Relaxed surfaces of SbSnIr (F-43m)

Miller indices refer to the conventional cell with roughly a = 6.4 Å. A slab's termination, or an adsorbate's site, needn't be the most stable one. Unless it was free, the lattice is the bulk crystal's, which may come from another functional.

A (111) slab (2 Ir, 2 Sb and 2 Sn atoms), relaxed in RPBE with the first 4 atoms held:
6
Lattice="4.5956 0 0 -2.2978 3.9799 0 0 0 19.9485" pbc="T T F"
Ir 2.298 1.327 8.098
Sb 0 0 9.036
Sn 2.298 1.327 10.912
Ir 0 0 11.85
Sn 0 2.653 7.127
Sb 0 2.653 12.802

A (111) slab (2 Ir, 2 Sb and 2 Sn atoms), relaxed in RPBE with the first 3 atoms held:
6
Lattice="4.5956 0 0 -2.2978 3.9799 0 0 0 19.9485" pbc="T T F"
Sn 0 2.653 5.877
Ir 2.298 1.327 6.848
Sb 0 0 7.786
Sn 2.298 1.327 9.657
Ir 0 0 10.444
Sb 0 2.653 11.478

A (111) slab (2 Ir, 2 Sb and 2 Sn atoms), relaxed in RPBE with the first 3 atoms held:
6
Lattice="4.5956 0 0 -2.2978 3.9799 0 0 0 19.9485" pbc="T T F"
Sb 0 2.653 5.897
Ir 0 0 6.848
Sn 2.298 1.327 7.786
Sb 0 0 9.633
Ir 2.298 1.327 10.469
Sn 0 2.653 11.5

A (111) slab with C added as an adsorbate (1 C, 6 Ir, 6 Sb and 6 Sn atoms), relaxed in RPBE with the first 9 atoms held:
19
Lattice="0 7.9598 0 -6.8934 3.9799 0 0 0 19.9485" pbc="T T F"
Sb -4.596 2.653 5.897
Sb 0 2.653 5.897
Sb -2.298 6.633 5.897
Ir 0 0 6.848
Ir -2.298 3.98 6.848
Ir -4.596 7.96 6.848
Sn -2.298 1.327 7.786
Sn -4.596 5.307 7.786
Sn 0 5.307 7.786
Sb -2.347 4.008 9.615
Sb -6.872 3.981 9.65
Sb -4.586 7.94 9.65
Ir -2.278 1.341 10.456
Ir -0.002 5.282 10.456
Ir -4.595 5.306 10.705
Sn -2.154 6.7 11.615
Sn -4.581 10.455 11.615
Sn -0.323 2.84 11.743
C -5.287 5.706 12.313

A (111) slab with C added as an adsorbate (1 C, 6 Ir, 6 Sb and 6 Sn atoms), relaxed in RPBE with the first 9 atoms held:
19
Lattice="0 7.9598 0 -6.8934 3.9799 0 0 0 19.9485" pbc="T T F"
Sn -4.596 2.653 5.877
Sn 0 2.653 5.877
Sn -2.298 6.633 5.877
Ir -2.298 1.327 6.848
Ir -4.596 5.307 6.848
Ir 0 5.307 6.848
Sb 0 0 7.786
Sb -2.298 3.98 7.786
Sb -4.596 7.96 7.786
Sn -4.473 5.23 9.514
Sn -2.288 1.38 9.741
Sn -0.068 5.376 9.667
Ir -2.353 4.048 10.498
Ir -6.745 4.166 10.466
Ir -4.975 7.63 10.581
C -6.205 6.022 10.966
Sb -2.391 6.692 11.493
Sb -4.672 10.543 11.514
Sb -0.347 3.467 12.255

A (111) slab with C added as an adsorbate (1 C, 6 Ir, 6 Sb and 6 Sn atoms), relaxed in RPBE with the first 9 atoms held:
19
Lattice="0 7.9598 0 -6.8934 3.9799 0 0 0 19.9485" pbc="T T F"
Sn -4.596 2.653 5.877
Sn 0 2.653 5.877
Sn -2.298 6.633 5.877
Ir -2.298 1.327 6.848
Ir -4.596 5.307 6.848
Ir 0 5.307 6.848
Sb 0 0 7.786
Sb -2.298 3.98 7.786
Sb -4.596 7.96 7.786
Sn -2.242 1.304 9.66
Sn -4.632 5.285 9.656
Sn -6.886 9.346 9.66
Ir -2.29 3.984 10.445
Ir -4.588 7.964 10.445
Ir -6.879 3.988 10.787
Sb -2.437 6.553 11.532
Sb -4.393 2.56 11.599
Sb -6.873 6.855 11.599
C -6.51 4.201 12.517

A (111) slab (6 Ir, 6 Sb and 6 Sn atoms), relaxed in RPBE with the first 9 atoms held:
18
Lattice="0 7.9598 0 -6.8934 3.9799 0 0 0 19.9485" pbc="T T F"
Sb -4.596 2.653 5.897
Sb 0 2.653 5.897
Sb -2.298 6.633 5.897
Ir 0 0 6.848
Ir -2.298 3.98 6.848
Ir -4.596 7.96 6.848
Sn -2.298 1.327 7.786
Sn -4.596 5.307 7.786
Sn 0 5.307 7.786
Sb 0 0.001 9.643
Sb -2.298 3.98 9.643
Sb -4.597 7.96 9.643
Ir -2.299 1.327 10.458
Ir -4.597 5.307 10.458
Ir -0.001 5.308 10.458
Sn -4.596 2.653 11.53
Sn -0.002 2.655 11.532
Sn -2.298 6.634 11.53

A (111) slab with CH3 added as an adsorbate (1 C, 3 H, 6 Ir, 6 Sb and 6 Sn atoms), relaxed in RPBE with the first 9 atoms held:
22
Lattice="0 7.9598 0 -6.8934 3.9799 0 0 0 19.9485" pbc="T T F"
Sb -4.596 2.653 5.897
Sb 0 2.653 5.897
Sb -2.298 6.633 5.897
Ir 0 0 6.848
Ir -2.298 3.98 6.848
Ir -4.596 7.96 6.848
Sn -2.298 1.327 7.786
Sn -4.596 5.307 7.786
Sn 0 5.307 7.786
Sb -2.302 3.98 9.656
Sb -4.593 7.96 9.655
Sb -0.001 7.954 9.657
Ir -2.286 1.332 10.462
Ir -4.61 5.313 10.463
Ir -0.001 5.288 10.465
Sn -2.299 6.631 11.541
Sn -4.596 10.611 11.541
Sn -0.002 2.65 11.619
C -0.019 2.614 13.842
H -0.032 1.568 14.173
H -0.917 3.134 14.197
H -6.011 7.097 14.214

A (111) slab with CH3 added as an adsorbate (1 C, 3 H, 6 Ir, 6 Sb and 6 Sn atoms), relaxed in RPBE with the first 9 atoms held:
22
Lattice="0 7.9598 0 -6.8934 3.9799 0 0 0 19.9485" pbc="T T F"
Sn -4.596 2.653 5.877
Sn 0 2.653 5.877
Sn -2.298 6.633 5.877
Ir -2.298 1.327 6.848
Ir -4.596 5.307 6.848
Ir 0 5.307 6.848
Sb 0 0 7.786
Sb -2.298 3.98 7.786
Sb -4.596 7.96 7.786
Sn -2.283 1.318 9.654
Sn -4.596 5.323 9.654
Sn -0.015 5.298 9.654
Ir -0.003 0.001 10.46
Ir -2.295 3.981 10.46
Ir -4.596 7.957 10.46
Sb 0 2.653 11.493
Sb -2.298 6.633 11.493
Sb -4.596 10.612 11.532
C -4.601 10.608 13.749
H -4.597 3.688 14.096
H -5.505 10.092 14.09
H -3.703 10.083 14.096
